Relaxed surfaces of NaN11Ti4Nb4Sc2 (P-3m1)

Miller indices refer to the conventional cell with roughly a = 3.0 Å, c = 28.9 Å. A slab's termination, or an adsorbate's site, needn't be the most stable one. Unless it was free, the lattice is the bulk crystal's, which may come from another functional.

A (0001) slab (22 N, 2 Na, 8 Nb, 4 Sc and 8 Ti atoms), relaxed in r2SCAN:
44
Lattice="3.0265 0 0 0 5.2421 0 0 0 43.9191" pbc="T T F"
Na 0 0.031 7.606
N 0 1.727 9.243
N 1.513 4.383 9.194
Ti 0 3.469 10.075
Ti 1.513 0.883 10.165
N 1.513 2.628 11.476
N 0 5.237 11.493
Nb 0 1.75 12.826
Nb 1.513 4.369 12.823
N 0 0.001 14.171
N 1.513 2.623 14.168
Sc 1.513 0.875 15.471
Sc 0 3.496 15.47
N 0 1.749 16.808
N 1.513 4.369 16.808
Nb 0 0.001 18.148
Nb 1.513 2.622 18.148
N 0 1.748 19.51
N 1.513 4.369 19.51
Ti 1.513 0.873 20.786
Ti 0 3.494 20.786
N 0 0 21.96
N 1.513 2.621 21.96
Ti 0 1.748 23.133
Ti 1.513 4.369 23.133
N 1.513 0.873 24.409
N 0 3.494 24.409
Nb 1.513 2.62 25.771
Nb 0 5.241 25.772
N 1.513 0.872 27.111
N 0 3.494 27.111
Sc 0 1.746 28.448
Sc 1.513 4.367 28.449
N 1.513 2.62 29.748
N 0 5.24 29.751
Nb 1.513 0.871 31.093
Nb 0 3.495 31.096
N 1.513 2.626 32.426
N 0 5.235 32.443
Ti 0 1.738 33.754
Ti 1.513 4.394 33.844
N 1.513 0.894 34.676
N 0 3.48 34.725
Na 1.513 2.59 36.313

A (0001) slab with O added as an adsorbate (44 N, 4 Na, 16 Nb, 1 O, 8 Sc and 16 Ti atoms), relaxed in r2SCAN with the first 46 atoms held:
89
Lattice="3.0265 5.2421 0 -3.0265 5.2421 0 0 0 43.9191" pbc="T T F"
Na 0 0.031 6.356
Na 0 5.273 6.356
N -1.513 4.383 7.944
N 1.513 4.383 7.944
N 0 1.727 7.993
N 0 6.969 7.993
Ti 0 3.469 8.825
Ti 0 8.711 8.825
Ti -1.513 6.125 8.915
Ti 1.513 6.125 8.915
N -1.513 2.628 10.226
N 1.513 2.628 10.226
N 0 5.237 10.243
N 0 10.479 10.243
Nb 0 1.75 11.576
Nb -1.513 4.369 11.573
Nb 1.513 4.369 11.573
Nb 0 6.992 11.576
N 0 0.001 12.921
N -1.513 2.623 12.918
N 1.513 2.623 12.918
N 0 5.243 12.921
Sc 0 3.496 14.22
Sc -1.513 6.117 14.221
Sc 1.513 6.117 14.221
Sc 0 8.738 14.22
N 0 1.749 15.558
N -1.513 4.369 15.558
N 1.513 4.369 15.558
N 0 6.991 15.558
Nb 0 0.001 16.898
Nb -1.513 2.622 16.898
Nb 1.513 2.622 16.898
Nb 0 5.243 16.898
N 0 1.748 18.26
N -1.513 4.369 18.26
N 1.513 4.369 18.26
N 0 6.99 18.26
Ti 0 3.494 19.536
Ti -1.513 6.115 19.536
Ti 1.513 6.115 19.536
Ti 0 8.736 19.536
N 0 0 20.71
N -1.513 2.621 20.71
N 1.513 2.621 20.71
N 0 5.242 20.71
Ti 0 1.748 21.888
Ti -1.513 4.369 21.888
Ti 1.513 4.369 21.888
Ti 0 6.99 21.888
N 0.001 3.496 23.153
N -1.512 6.117 23.153
N 1.514 6.117 23.153
N 0.001 8.739 23.153
Nb -1.512 2.623 24.517
Nb -3.024 5.245 24.517
Nb 0.001 5.245 24.517
Nb -1.512 7.864 24.517
N 0 3.496 25.849
N 1.515 6.12 25.849
N 0.004 8.738 25.849
N -1.511 6.118 25.851
Sc -0.003 1.753 27.216
Sc -1.511 4.365 27.216
Sc 1.516 4.371 27.199
Sc 0.008 6.995 27.216
N -1.509 2.623 28.515
N 1.515 2.633 28.479
N 0.01 5.241 28.485
N 3.021 5.242 28.48
Nb -1.513 6.122 29.822
Nb 0.023 3.507 29.873
Nb 1.517 6.097 29.875
Nb -0.017 8.751 29.863
N -2.969 5.294 31.079
N -0.063 5.285 31.101
N -1.521 7.801 31.074
N -1.502 2.616 31.182
Ti -1.526 4.423 32.539
Ti -0.07 1.788 32.613
Ti -0.034 7.018 32.554
N -0.009 8.765 33.32
N -1.544 6.145 33.415
N -0.125 3.471 33.581
N 1.473 6.292 33.624
Ti 1.503 4.397 34.087
Na 1.021 8.267 35.254
Na 0.952 1.837 35.462
O 1.831 3.946 35.778

A (0001) slab with O added as an adsorbate (44 N, 4 Na, 16 Nb, 1 O, 8 Sc and 16 Ti atoms), relaxed in r2SCAN with the first 46 atoms held:
89
Lattice="3.0265 5.2421 0 -3.0265 5.2421 0 0 0 43.9191" pbc="T T F"
Na 0 0.031 6.356
Na 0 5.273 6.356
N -1.513 4.383 7.944
N 1.513 4.383 7.944
N 0 1.727 7.993
N 0 6.969 7.993
Ti 0 3.469 8.825
Ti 0 8.711 8.825
Ti -1.513 6.125 8.915
Ti 1.513 6.125 8.915
N -1.513 2.628 10.226
N 1.513 2.628 10.226
N 0 5.237 10.243
N 0 10.479 10.243
Nb 0 1.75 11.576
Nb -1.513 4.369 11.573
Nb 1.513 4.369 11.573
Nb 0 6.992 11.576
N 0 0.001 12.921
N -1.513 2.623 12.918
N 1.513 2.623 12.918
N 0 5.243 12.921
Sc 0 3.496 14.22
Sc -1.513 6.117 14.221
Sc 1.513 6.117 14.221
Sc 0 8.738 14.22
N 0 1.749 15.558
N -1.513 4.369 15.558
N 1.513 4.369 15.558
N 0 6.991 15.558
Nb 0 0.001 16.898
Nb -1.513 2.622 16.898
Nb 1.513 2.622 16.898
Nb 0 5.243 16.898
N 0 1.748 18.26
N -1.513 4.369 18.26
N 1.513 4.369 18.26
N 0 6.99 18.26
Ti 0 3.494 19.536
Ti -1.513 6.115 19.536
Ti 1.513 6.115 19.536
Ti 0 8.736 19.536
N 0 0 20.71
N -1.513 2.621 20.71
N 1.513 2.621 20.71
N 0 5.242 20.71
Ti 0 1.748 21.888
Ti -1.513 4.369 21.888
Ti 1.513 4.369 21.888
Ti 0 6.99 21.888
N 0 3.497 23.153
N -1.513 6.118 23.153
N 1.513 6.117 23.153
N 0 8.739 23.153
Nb 0.001 0.003 24.517
Nb -1.513 2.624 24.516
Nb 1.513 2.623 24.517
Nb -0.001 5.245 24.517
N -0.002 3.497 25.849
N 1.513 6.121 25.849
N 0.002 8.739 25.849
N -1.513 6.119 25.851
Sc -0.005 1.754 27.216
Sc -1.513 4.366 27.216
Sc 1.513 4.372 27.199
Sc 0.005 6.996 27.216
N -1.513 2.624 28.515
N 1.513 2.634 28.479
N 0.007 5.242 28.482
N 3.019 5.242 28.482
Nb -1.513 6.124 29.822
Nb 0.02 3.509 29.868
Nb 1.513 6.098 29.874
Nb -0.02 8.751 29.868
N -2.966 5.288 31.089
N -0.061 5.288 31.089
N -1.513 7.804 31.078
N 1.513 7.861 31.18
Ti -1.513 4.428 32.528
Ti -0.016 1.791 32.586
Ti 0.016 7.034 32.586
N -1.513 6.142 33.411
N -0.057 3.499 33.458
N 0.057 8.741 33.458
N 1.513 6.3 33.61
Ti 1.513 4.414 34.099
Na -1.513 2.989 35.188
Na -1.513 7.042 35.502
O 1.513 4.027 35.825

A (0001) slab (44 N, 4 Na, 16 Nb, 8 Sc and 16 Ti atoms), relaxed in r2SCAN with the first 46 atoms held:
88
Lattice="3.0265 5.2421 0 -3.0265 5.2421 0 0 0 43.9191" pbc="T T F"
Na 0 0.031 6.356
Na 0 5.273 6.356
N -1.513 4.383 7.944
N 1.513 4.383 7.944
N 0 1.727 7.993
N 0 6.969 7.993
Ti 0 3.469 8.825
Ti 0 8.711 8.825
Ti -1.513 6.125 8.915
Ti 1.513 6.125 8.915
N -1.513 2.628 10.226
N 1.513 2.628 10.226
N 0 5.237 10.243
N 0 10.479 10.243
Nb 0 1.75 11.576
Nb -1.513 4.369 11.573
Nb 1.513 4.369 11.573
Nb 0 6.992 11.576
N 0 0.001 12.921
N -1.513 2.623 12.918
N 1.513 2.623 12.918
N 0 5.243 12.921
Sc 0 3.496 14.22
Sc -1.513 6.117 14.221
Sc 1.513 6.117 14.221
Sc 0 8.738 14.22
N 0 1.749 15.558
N -1.513 4.369 15.558
N 1.513 4.369 15.558
N 0 6.991 15.558
Nb 0 0.001 16.898
Nb -1.513 2.622 16.898
Nb 1.513 2.622 16.898
Nb 0 5.243 16.898
N 0 1.748 18.26
N -1.513 4.369 18.26
N 1.513 4.369 18.26
N 0 6.99 18.26
Ti 0 3.494 19.536
Ti -1.513 6.115 19.536
Ti 1.513 6.115 19.536
Ti 0 8.736 19.536
N 0 0 20.71
N -1.513 2.621 20.71
N 1.513 2.621 20.71
N 0 5.242 20.71
Ti 0 1.747 21.883
Ti -1.514 4.368 21.883
Ti 1.513 4.368 21.883
Ti 0 6.989 21.883
N -0.001 3.494 23.158
N -1.514 6.115 23.158
N 1.512 6.115 23.158
N -0.001 8.736 23.158
Nb 1.512 2.62 24.519
Nb -0.002 5.241 24.519
Nb 3.025 5.241 24.519
Nb 1.512 7.862 24.519
N -0.002 3.493 25.859
N -1.515 6.114 25.859
N 1.511 6.114 25.859
N -0.002 8.735 25.859
Sc -0.003 1.745 27.198
Sc -1.516 4.366 27.199
Sc 1.511 4.366 27.199
Sc -0.003 6.987 27.198
N 1.51 2.619 28.497
N -0.003 5.239 28.499
N 3.024 5.239 28.499
N 1.51 7.861 28.497
Nb -0.003 3.493 29.844
Nb -1.516 6.112 29.842
Nb 1.51 6.112 29.842
Nb -0.003 8.735 29.844
N 1.51 2.625 31.175
N -0.004 5.233 31.192
N 1.51 7.867 31.175
N -0.004 10.475 31.192
Ti -0.005 1.735 32.502
Ti -0.005 6.977 32.502
Ti -1.518 4.391 32.594
Ti 1.508 4.391 32.594
N -1.517 6.133 33.425
N 1.509 6.134 33.425
N -0.004 3.478 33.474
N -0.004 8.72 33.474
Na -1.518 7.827 35.063
Na 1.509 7.83 35.063
